Relaxed structures from a DFT study of a neutral C atom on Si's site in clean Si(001)-2×1, with its top layer of Sb

They can include metastable forms and reference structures, such as a clean host or a free molecule. Learned potentials proposed many of the starting structures, and made any amorphous part.

A slab (CH32Sb16Si207), relaxed in r2SCAN+rVV10 with the first 64 atoms held:
256
Lattice="15.3748 0 0 0 15.3748 0 0 0 32.5" pbc="T T F"
H 1.133 1.922 6
H 2.711 1.922 6
H 4.977 1.922 6
H 6.554 1.922 6
H 8.82 1.922 6
H 10.398 1.922 6
H 12.664 1.922 6
H 14.242 1.922 6
H 1.133 5.766 6
H 2.711 5.766 6
H 4.977 5.766 6
H 6.554 5.766 6
H 8.82 5.766 6
H 10.398 5.766 6
H 12.664 5.766 6
H 14.242 5.766 6
H 1.133 9.609 6
H 2.711 9.609 6
H 4.977 9.609 6
H 6.554 9.609 6
H 8.82 9.609 6
H 10.398 9.609 6
H 12.664 9.609 6
H 14.242 9.609 6
H 1.133 13.453 6
H 2.711 13.453 6
H 4.977 13.453 6
H 6.554 13.453 6
H 8.82 13.453 6
H 10.398 13.453 6
H 12.664 13.453 6
H 14.242 13.453 6
Si 0 1.922 6.968
Si 3.844 1.922 6.968
Si 7.687 1.922 6.968
Si 11.531 1.922 6.968
Si 0 5.766 6.968
Si 3.844 5.766 6.968
Si 7.687 5.766 6.968
Si 11.531 5.766 6.968
Si 0 9.609 6.968
Si 3.844 9.609 6.968
Si 7.687 9.609 6.968
Si 11.531 9.609 6.968
Si 0 13.453 6.968
Si 3.844 13.453 6.968
Si 7.687 13.453 6.968
Si 11.531 13.453 6.968
Si 0 0 8.327
Si 3.844 0 8.327
Si 7.687 0 8.327
Si 11.531 0 8.327
Si 0 3.844 8.327
Si 3.844 3.844 8.327
Si 7.687 3.844 8.327
Si 11.531 3.844 8.327
Si 0 7.687 8.327
Si 3.844 7.687 8.327
Si 7.687 7.687 8.327
Si 11.531 7.687 8.327
Si 0 11.531 8.327
Si 3.844 11.531 8.327
Si 7.687 11.531 8.327
Si 11.531 11.531 8.327
Si 1.921 0 9.681
Si 5.766 0 9.688
Si 9.61 0 9.681
Si 13.453 0 9.696
Si 1.922 3.845 9.68
Si 5.766 3.844 9.686
Si 9.61 3.844 9.68
Si 13.453 3.845 9.688
Si 1.922 7.687 9.68
Si 5.766 7.687 9.686
Si 9.61 7.687 9.68
Si 13.453 7.687 9.688
Si 1.922 11.53 9.68
Si 5.766 11.531 9.686
Si 9.61 11.53 9.68
Si 13.453 11.53 9.688
Si 1.92 1.923 11.035
Si 5.766 1.924 11.048
Si 9.611 1.923 11.035
Si 1.921 5.766 11.035
Si 5.766 5.766 11.047
Si 9.61 5.766 11.035
Si 1.921 9.609 11.035
Si 5.766 9.609 11.047
Si 9.61 9.609 11.035
Si 1.92 13.451 11.035
Si 5.766 13.451 11.048
Si 9.611 13.451 11.035
Si 13.453 1.929 11.057
Si 13.453 5.766 11.05
Si 13.453 9.609 11.05
Si 13.453 13.445 11.057
Si 0.011 1.931 12.408
Si 3.834 1.924 12.398
Si 7.697 1.924 12.398
Si 11.52 1.931 12.408
Si 0.008 5.767 12.402
Si 3.836 5.767 12.398
Si 7.695 5.767 12.398
Si 11.523 5.767 12.402
Si 0.008 9.608 12.402
Si 3.836 9.608 12.398
Si 7.695 9.608 12.398
Si 11.523 9.608 12.402
Si 0.011 13.444 12.408
Si 11.52 13.444 12.408
Si 3.834 13.45 12.398
Si 7.697 13.45 12.398
Si 0.009 0 13.753
Si 3.83 0 13.751
Si 7.7 0 13.751
Si 11.522 0 13.753
Si 3.831 3.847 13.757
Si 7.701 3.847 13.757
Si 0.021 3.856 13.773
Si 11.511 3.856 13.773
Si 0.013 7.687 13.761
Si 3.834 7.687 13.757
Si 7.697 7.687 13.757
Si 11.518 7.687 13.761
Si 0.021 11.519 13.773
Si 3.831 11.528 13.757
Si 7.701 11.528 13.757
Si 11.511 11.519 13.773
Si 1.919 0 15.129
Si 5.765 0 15.08
Si 9.612 0 15.129
Si 13.453 0 15.091
Si 5.766 3.844 15.085
Si 13.453 3.848 15.096
Si 1.925 7.687 15.142
Si 5.765 7.687 15.093
Si 9.605 7.687 15.142
Si 13.453 7.687 15.093
Si 5.766 11.531 15.084
Si 13.453 11.526 15.096
Si 1.937 3.865 15.162
Si 9.595 3.865 15.162
Si 1.937 11.51 15.162
Si 9.595 11.51 15.162
Si 5.766 1.921 16.427
Si 13.453 1.923 16.44
Si 5.765 5.761 16.436
Si 13.453 5.769 16.445
Si 5.765 9.614 16.436
Si 13.453 9.605 16.445
Si 5.766 13.454 16.427
Si 13.453 13.452 16.44
Si 1.917 1.922 16.497
Si 9.614 1.922 16.497
Si 1.95 5.796 16.544
Si 9.581 5.796 16.544
Si 1.95 9.578 16.544
Si 9.582 9.579 16.544
Si 1.917 13.453 16.497
Si 9.614 13.453 16.497
Si 3.873 1.921 17.809
Si 7.658 1.921 17.809
Si 11.566 1.92 17.83
Si 15.34 1.921 17.83
Si 11.56 5.769 17.833
Si 15.345 5.769 17.833
Si 11.56 9.605 17.833
Si 15.346 9.606 17.833
Si 3.873 13.454 17.809
Si 7.658 13.453 17.809
Si 11.566 13.455 17.83
Si 15.34 13.454 17.83
Si 3.925 5.81 17.88
Si 7.606 5.809 17.88
Si 3.925 9.566 17.88
Si 7.606 9.566 17.88
Si 3.883 0 19.161
Si 7.649 0 19.159
Si 11.584 0 19.192
Si 15.323 0 19.191
Si 3.888 3.843 19.16
Si 7.642 3.843 19.161
Si 11.575 3.843 19.185
Si 15.331 3.843 19.187
Si 11.541 7.688 19.188
Si 15.366 7.687 19.187
Si 3.888 11.532 19.16
Si 7.642 11.532 19.161
Si 11.575 11.532 19.185
Si 15.331 11.532 19.187
Si 4.146 7.688 19.341
Si 7.386 7.687 19.34
Si 1.924 0 20.438
Si 9.607 0 20.438
Si 1.929 3.846 20.442
Si 9.603 3.846 20.441
Si 2.013 7.687 20.422
Si 9.518 7.687 20.422
Si 1.929 11.528 20.442
Si 9.603 11.528 20.441
C 5.767 7.688 20.538
Si 5.767 0 20.582
Si 13.452 3.842 20.633
Si 5.765 3.93 20.585
Si 13.454 7.688 20.641
Si 5.765 11.445 20.585
Si 13.452 11.533 20.633
Si 13.454 0 20.656
Si 1.917 5.78 21.749
Si 9.613 5.78 21.748
Si 5.765 6.063 21.728
Si 5.765 9.312 21.728
Si 1.917 9.594 21.749
Si 9.614 9.594 21.748
Si 1.926 1.92 21.762
Si 9.605 1.921 21.762
Si 1.926 13.454 21.762
Si 9.605 13.454 21.762
Si 13.453 1.934 22.046
Si 5.766 1.953 21.964
Si 13.453 5.758 22.033
Si 13.453 9.617 22.033
Si 5.766 13.422 21.964
Si 13.454 13.441 22.046
Si 7.732 5.848 23.097
Si 3.8 5.85 23.097
Si 3.799 9.524 23.097
Si 7.731 9.528 23.096
Si 0.135 1.932 23.248
Si 3.756 1.911 23.197
Si 7.775 1.913 23.197
Si 11.396 1.93 23.248
Si 0.127 5.771 23.233
Si 11.403 5.771 23.233
Si 0.127 9.605 23.233
Si 11.403 9.602 23.233
Si 0.135 13.443 23.249
Si 11.397 13.444 23.247
Si 3.757 13.463 23.197
Si 7.775 13.461 23.197
Sb 3.56 3.904 24.797
Sb 7.984 3.904 24.799
Sb 3.56 11.47 24.797
Sb 7.985 11.47 24.8
Sb 0.476 0.001 24.923
Sb 3.429 0 24.905
Sb 8.093 0 24.9
Sb 11.043 -0.001 24.923
Sb 0.591 3.863 24.907
Sb 10.953 3.862 24.905
Sb 0.46 7.688 24.915
Sb 3.404 7.687 24.864
Sb 8.112 7.688 24.861
Sb 11.059 7.687 24.917
Sb 0.591 11.511 24.906
Sb 10.954 11.512 24.904

A slab (CH32Sb16Si207), relaxed in r2SCAN+rVV10 with the first 64 atoms held:
256
Lattice="15.3748 0 0 0 15.3748 0 0 0 32.5" pbc="T T F"
H 1.133 1.922 6
H 2.711 1.922 6
H 4.977 1.922 6
H 6.554 1.922 6
H 8.82 1.922 6
H 10.398 1.922 6
H 12.664 1.922 6
H 14.242 1.922 6
H 1.133 5.766 6
H 2.711 5.766 6
H 4.977 5.766 6
H 6.554 5.766 6
H 8.82 5.766 6
H 10.398 5.766 6
H 12.664 5.766 6
H 14.242 5.766 6
H 1.133 9.609 6
H 2.711 9.609 6
H 4.977 9.609 6
H 6.554 9.609 6
H 8.82 9.609 6
H 10.398 9.609 6
H 12.664 9.609 6
H 14.242 9.609 6
H 1.133 13.453 6
H 2.711 13.453 6
H 4.977 13.453 6
H 6.554 13.453 6
H 8.82 13.453 6
H 10.398 13.453 6
H 12.664 13.453 6
H 14.242 13.453 6
Si 0 1.922 6.968
Si 3.844 1.922 6.968
Si 7.687 1.922 6.968
Si 11.531 1.922 6.968
Si 0 5.766 6.968
Si 3.844 5.766 6.968
Si 7.687 5.766 6.968
Si 11.531 5.766 6.968
Si 0 9.609 6.968
Si 3.844 9.609 6.968
Si 7.687 9.609 6.968
Si 11.531 9.609 6.968
Si 0 13.453 6.968
Si 3.844 13.453 6.968
Si 7.687 13.453 6.968
Si 11.531 13.453 6.968
Si 0 0 8.327
Si 3.844 0 8.327
Si 7.687 0 8.327
Si 11.531 0 8.327
Si 0 3.844 8.327
Si 3.844 3.844 8.327
Si 7.687 3.844 8.327
Si 11.531 3.844 8.327
Si 0 7.687 8.327
Si 3.844 7.687 8.327
Si 7.687 7.687 8.327
Si 11.531 7.687 8.327
Si 0 11.531 8.327
Si 3.844 11.531 8.327
Si 7.687 11.531 8.327
Si 11.531 11.531 8.327
Si 1.922 0 9.692
Si 5.765 0 9.686
Si 9.609 0 9.682
Si 13.454 0 9.686
Si 1.922 3.844 9.683
Si 5.765 3.844 9.686
Si 9.609 3.844 9.68
Si 13.453 3.844 9.686
Si 1.922 7.687 9.683
Si 5.765 7.687 9.685
Si 9.609 7.687 9.68
Si 13.453 7.687 9.685
Si 1.922 11.53 9.683
Si 5.765 11.531 9.686
Si 9.609 11.531 9.68
Si 13.453 11.531 9.686
Si 1.922 1.929 11.048
Si 5.764 1.923 11.046
Si 9.609 1.924 11.037
Si 13.454 1.923 11.046
Si 1.922 5.766 11.04
Si 5.766 5.766 11.045
Si 9.609 5.766 11.034
Si 13.453 5.766 11.045
Si 1.922 9.609 11.04
Si 5.766 9.609 11.045
Si 9.609 9.609 11.034
Si 13.453 9.609 11.045
Si 1.922 13.446 11.048
Si 5.764 13.452 11.046
Si 9.609 13.451 11.037
Si 13.454 13.452 11.046
Si 0 1.931 12.41
Si 3.844 1.931 12.41
Si 7.691 1.923 12.397
Si 11.527 1.924 12.398
Si 0.003 5.767 12.401
Si 3.841 5.767 12.401
Si 7.694 5.767 12.397
Si 11.524 5.767 12.397
Si 0.003 9.608 12.401
Si 3.841 9.608 12.401
Si 7.694 9.608 12.397
Si 11.525 9.608 12.397
Si 0 13.444 12.41
Si 3.844 13.444 12.41
Si 7.691 13.451 12.398
Si 11.527 13.451 12.398
Si 0.008 0 13.756
Si 3.836 0 13.756
Si 7.696 0 13.752
Si 11.523 0 13.752
Si 7.696 3.846 13.755
Si 11.523 3.846 13.756
Si 3.848 3.857 13.774
Si 15.37 3.857 13.774
Si 0.005 7.687 13.761
Si 3.839 7.687 13.76
Si 7.699 7.687 13.756
Si 11.519 7.688 13.756
Si 3.848 11.518 13.774
Si 7.696 11.529 13.755
Si 11.523 11.529 13.756
Si 15.37 11.518 13.774
Si 1.922 0 15.131
Si 5.767 0 15.092
Si 9.61 0 15.127
Si 13.452 0 15.092
Si 1.922 3.849 15.133
Si 9.609 3.84 15.125
Si 5.785 3.867 15.122
Si 13.434 3.867 15.122
Si 1.922 7.687 15.131
Si 5.772 7.687 15.1
Si 9.609 7.687 15.135
Si 13.446 7.687 15.1
Si 1.922 11.526 15.133
Si 5.785 11.507 15.122
Si 9.609 11.534 15.125
Si 13.434 11.507 15.122
Si 5.768 1.925 16.44
Si 13.451 1.925 16.44
Si 5.768 13.45 16.44
Si 13.451 13.45 16.44
Si 1.922 1.924 16.494
Si 9.609 1.921 16.491
Si 1.922 5.769 16.498
Si 5.799 5.798 16.487
Si 9.609 5.757 16.492
Si 13.42 5.798 16.487
Si 1.922 9.606 16.498
Si 5.799 9.577 16.487
Si 9.609 9.617 16.492
Si 13.419 9.577 16.487
Si 1.922 13.45 16.494
Si 9.609 13.454 16.491
Si 3.873 1.925 17.822
Si 7.659 1.922 17.82
Si 11.559 1.922 17.821
Si 15.345 1.925 17.822
Si 3.876 5.77 17.826
Si 15.342 5.77 17.826
Si 3.876 9.605 17.826
Si 15.342 9.605 17.826
Si 3.873 13.45 17.822
Si 7.659 13.453 17.821
Si 11.559 13.452 17.821
Si 15.345 13.45 17.822
Si 7.712 5.807 17.884
Si 11.507 5.807 17.884
Si 7.711 9.568 17.884
Si 11.507 9.568 17.884
Si 3.883 0 19.173
Si 7.644 0 19.172
Si 11.574 0 19.172
Si 15.335 0 19.173
Si 3.887 3.847 19.18
Si 7.652 3.846 19.173
Si 11.567 3.846 19.173
Si 15.332 3.846 19.18
Si 3.92 7.687 19.178
Si 15.298 7.687 19.178
Si 3.887 11.528 19.18
Si 7.652 11.529 19.173
Si 11.567 11.529 19.173
Si 15.332 11.528 19.18
Si 7.931 7.687 19.342
Si 11.288 7.687 19.342
Si 1.922 0 20.447
Si 9.609 0 20.434
Si 9.609 3.945 20.442
Si 1.922 7.687 20.45
C 9.609 7.687 20.415
Si 9.61 11.43 20.442
Si 1.922 3.846 20.451
Si 1.922 11.528 20.451
Si 5.761 0 20.61
Si 13.457 0 20.61
Si 5.77 3.851 20.615
Si 13.449 3.851 20.615
Si 5.852 7.688 20.596
Si 13.365 7.687 20.596
Si 5.77 11.524 20.615
Si 13.449 11.523 20.615
Si 9.609 6.062 21.548
Si 9.609 9.313 21.548
Si 9.609 1.963 21.741
Si 9.609 13.412 21.741
Si 1.922 1.922 21.772
Si 1.922 5.768 21.777
Si 1.922 9.607 21.777
Si 1.922 13.453 21.772
Si 5.76 1.923 21.999
Si 13.458 1.923 21.999
Si 5.763 5.784 21.994
Si 13.456 5.784 21.994
Si 5.763 9.591 21.994
Si 13.456 9.591 21.994
Si 5.76 13.452 21.999
Si 13.458 13.452 21.999
Si 7.845 5.854 23.101
Si 11.374 5.852 23.101
Si 7.845 9.521 23.101
Si 11.374 9.522 23.101
Si 0.112 1.922 23.231
Si 3.732 1.923 23.23
Si 7.802 1.918 23.197
Si 11.417 1.918 23.196
Si 0.107 5.773 23.232
Si 3.736 5.772 23.232
Si 0.107 9.602 23.232
Si 3.736 9.603 23.232
Si 0.112 13.453 23.231
Si 3.732 13.452 23.23
Si 7.802 13.457 23.196
Si 11.417 13.456 23.196
Sb 8.146 3.92 24.772
Sb 11.071 3.92 24.772
Sb 8.146 11.455 24.771
Sb 11.07 11.455 24.773
Sb 0.448 0 24.914
Sb 3.397 0 24.913
Sb 8.139 0 24.893
Sb 11.081 0 24.893
Sb 0.445 3.846 24.91
Sb 3.396 3.846 24.911
Sb 0.448 7.687 24.922
Sb 3.397 7.688 24.921
Sb 8.134 7.688 24.886
Sb 11.087 7.687 24.885
Sb 0.445 11.529 24.911
Sb 3.396 11.529 24.911

A slab (CH32Sb16Si207), relaxed in r2SCAN+rVV10 with the first 64 atoms held:
256
Lattice="15.3748 0 0 0 15.3748 0 0 0 32.5" pbc="T T F"
H 1.133 1.922 6
H 2.711 1.922 6
H 4.977 1.922 6
H 6.554 1.922 6
H 8.82 1.922 6
H 10.398 1.922 6
H 12.664 1.922 6
H 14.242 1.922 6
H 1.133 5.766 6
H 2.711 5.766 6
H 4.977 5.766 6
H 6.554 5.766 6
H 8.82 5.766 6
H 10.398 5.766 6
H 12.664 5.766 6
H 14.242 5.766 6
H 1.133 9.609 6
H 2.711 9.609 6
H 4.977 9.609 6
H 6.554 9.609 6
H 8.82 9.609 6
H 10.398 9.609 6
H 12.664 9.609 6
H 14.242 9.609 6
H 1.133 13.453 6
H 2.711 13.453 6
H 4.977 13.453 6
H 6.554 13.453 6
H 8.82 13.453 6
H 10.398 13.453 6
H 12.664 13.453 6
H 14.242 13.453 6
Si 0 1.922 6.968
Si 3.844 1.922 6.968
Si 7.687 1.922 6.968
Si 11.531 1.922 6.968
Si 0 5.766 6.968
Si 3.844 5.766 6.968
Si 7.687 5.766 6.968
Si 11.531 5.766 6.968
Si 0 9.609 6.968
Si 3.844 9.609 6.968
Si 7.687 9.609 6.968
Si 11.531 9.609 6.968
Si 0 13.453 6.968
Si 3.844 13.453 6.968
Si 7.687 13.453 6.968
Si 11.531 13.453 6.968
Si 0 0 8.327
Si 3.844 0 8.327
Si 7.687 0 8.327
Si 11.531 0 8.327
Si 0 3.844 8.327
Si 3.844 3.844 8.327
Si 7.687 3.844 8.327
Si 11.531 3.844 8.327
Si 0 7.687 8.327
Si 3.844 7.687 8.327
Si 7.687 7.687 8.327
Si 11.531 7.687 8.327
Si 0 11.531 8.327
Si 3.844 11.531 8.327
Si 7.687 11.531 8.327
Si 11.531 11.531 8.327
Si 1.926 0.008 9.687
Si 5.765 0.002 9.685
Si 9.61 0.002 9.679
Si 13.449 0.007 9.692
Si 1.923 3.845 9.681
Si 5.766 3.845 9.685
Si 9.609 3.845 9.679
Si 13.451 3.845 9.687
Si 1.923 7.686 9.681
Si 5.766 7.686 9.685
Si 9.609 7.686 9.679
Si 13.451 7.686 9.687
Si 1.926 11.523 9.686
Si 5.765 11.529 9.685
Si 9.61 11.529 9.679
Si 13.449 11.524 9.692
Si 5.765 1.925 11.045
Si 9.609 1.925 11.034
Si 1.926 5.766 11.037
Si 5.768 5.766 11.045
Si 9.607 5.766 11.033
Si 13.448 5.766 11.048
Si 5.765 9.606 11.045
Si 9.609 9.606 11.034
Si 1.922 13.453 11.03
Si 5.765 13.453 11.04
Si 9.61 13.453 11.029
Si 13.452 13.453 11.041
Si 1.934 1.934 11.051
Si 13.441 1.933 11.06
Si 1.934 9.597 11.051
Si 13.441 9.598 11.06
Si 0.005 1.927 12.397
Si 3.857 1.946 12.424
Si 7.694 1.922 12.391
Si 11.505 1.944 12.422
Si 0.006 5.766 12.392
Si 3.844 5.766 12.401
Si 7.695 5.765 12.398
Si 11.517 5.766 12.401
Si 0.005 9.603 12.397
Si 3.857 9.585 12.424
Si 7.694 9.609 12.391
Si 11.505 9.587 12.422
Si 0.006 13.453 12.391
Si 3.837 13.453 12.391
Si 7.695 13.453 12.388
Si 11.524 13.453 12.391
Si 0.009 0.001 13.747
Si 3.836 0.002 13.748
Si 7.698 -0.001 13.744
Si 11.519 0.002 13.749
Si 0.009 11.53 13.747
Si 3.836 11.529 13.748
Si 7.698 11.532 13.743
Si 11.519 11.53 13.748
Si 0.008 3.85 13.753
Si 7.697 3.84 13.751
Si 3.871 3.878 13.798
Si 11.487 3.876 13.795
Si 0.007 7.681 13.753
Si 3.87 7.653 13.798
Si 7.697 7.691 13.751
Si 11.487 7.656 13.795
Si 1.921 0.002 15.122
Si 5.768 0 15.079
Si 9.607 0 15.123
Si 13.451 0.002 15.082
Si 1.926 3.849 15.125
Si 13.446 3.85 15.087
Si 1.926 7.682 15.125
Si 13.445 7.681 15.087
Si 1.922 11.529 15.121
Si 5.768 11.531 15.078
Si 9.608 11.531 15.122
Si 13.452 11.529 15.082
Si 5.822 3.894 15.153
Si 9.556 3.889 15.19
Si 5.821 7.636 15.153
Si 9.555 7.643 15.19
Si 5.773 1.925 16.419
Si 13.45 1.925 16.429
Si 13.403 5.766 16.437
Si 5.772 9.606 16.419
Si 13.45 9.606 16.429
Si 5.766 13.453 16.423
Si 13.452 13.453 16.427
Si 1.923 1.925 16.485
Si 9.605 1.925 16.482
Si 1.959 5.766 16.487
Si 1.923 9.607 16.485
Si 9.605 9.607 16.482
Si 1.92 13.453 16.483
Si 9.608 13.453 16.485
Si 6.041 5.765 16.625
Si 9.334 5.766 16.668
Si 3.88 1.929 17.804
Si 11.558 1.929 17.813
Si 15.343 1.925 17.811
Si 7.657 2.017 17.799
Si 3.96 5.766 17.803
C 7.662 5.766 17.798
Si 11.465 5.766 17.814
Si 15.339 5.765 17.806
Si 7.657 9.515 17.799
Si 3.879 9.601 17.804
Si 11.558 9.601 17.813
Si 15.343 9.607 17.811
Si 3.873 13.453 17.805
Si 7.655 13.453 17.805
Si 11.562 13.453 17.812
Si 15.343 13.453 17.81
Si 7.657 4.125 18.957
Si 7.657 7.407 18.955
Si 7.645 0.046 19.144
Si 7.644 11.485 19.145
Si 3.888 0.004 19.156
Si 11.576 0.004 19.165
Si 15.332 0.001 19.163
Si 15.33 3.849 19.164
Si 3.885 3.855 19.157
Si 11.574 3.853 19.17
Si 3.885 7.677 19.158
Si 11.575 7.678 19.171
Si 15.331 7.683 19.163
Si 3.887 11.526 19.155
Si 11.575 11.527 19.164
Si 15.331 11.53 19.165
Si 1.924 0.003 20.426
Si 9.601 0.008 20.415
Si 1.921 3.851 20.427
Si 9.563 3.901 20.353
Si 9.563 7.629 20.353
Si 1.921 7.68 20.426
Si 1.924 11.528 20.427
Si 9.601 11.523 20.416
Si 5.815 3.908 20.511
Si 5.817 7.623 20.511
Si 5.774 0.01 20.583
Si 13.456 0.001 20.608
Si 13.456 3.849 20.609
Si 13.458 7.682 20.608
Si 5.772 11.522 20.583
Si 13.454 11.531 20.608
Si 1.919 1.928 21.745
Si 9.565 1.962 21.688
Si 9.615 5.765 21.747
Si 1.919 9.602 21.745
Si 9.565 9.568 21.688
Si 1.927 13.453 21.746
Si 9.601 13.453 21.732
Si 1.92 5.766 21.757
Si 5.796 1.967 21.917
Si 5.796 9.564 21.918
Si 13.453 1.926 21.995
Si 5.764 5.766 21.976
Si 13.458 5.766 22.008
Si 13.453 9.605 21.995
Si 5.776 13.453 21.965
Si 13.461 13.454 22.001
Si 0.116 1.926 23.219
Si 7.79 1.936 23.185
Si 3.762 1.951 23.161
Si 11.387 1.952 23.158
Si 0.117 5.765 23.227
Si 3.739 5.767 23.207
Si 7.795 5.765 23.198
Si 11.418 5.767 23.216
Si 0.116 9.606 23.218
Si 3.762 9.577 23.161
Si 7.79 9.596 23.186
Si 11.387 9.576 23.159
Si 0.128 13.453 23.221
Si 3.752 13.454 23.187
Si 7.794 13.452 23.194
Si 11.411 13.455 23.193
Sb 11.051 0.026 24.844
Sb 3.463 11.512 24.85
Sb 11.067 11.506 24.842
Sb 0.494 0.005 24.895
Sb 3.45 0.019 24.853
Sb 8.107 0.009 24.864
Sb 0.472 3.842 24.906
Sb 3.425 3.839 24.883
Sb 8.128 3.845 24.883
Sb 11.079 3.838 24.886
Sb 0.46 7.689 24.905
Sb 3.41 7.692 24.886
Sb 8.116 7.686 24.883
Sb 11.066 7.693 24.889
Sb 0.506 11.526 24.895
Sb 8.121 11.521 24.865
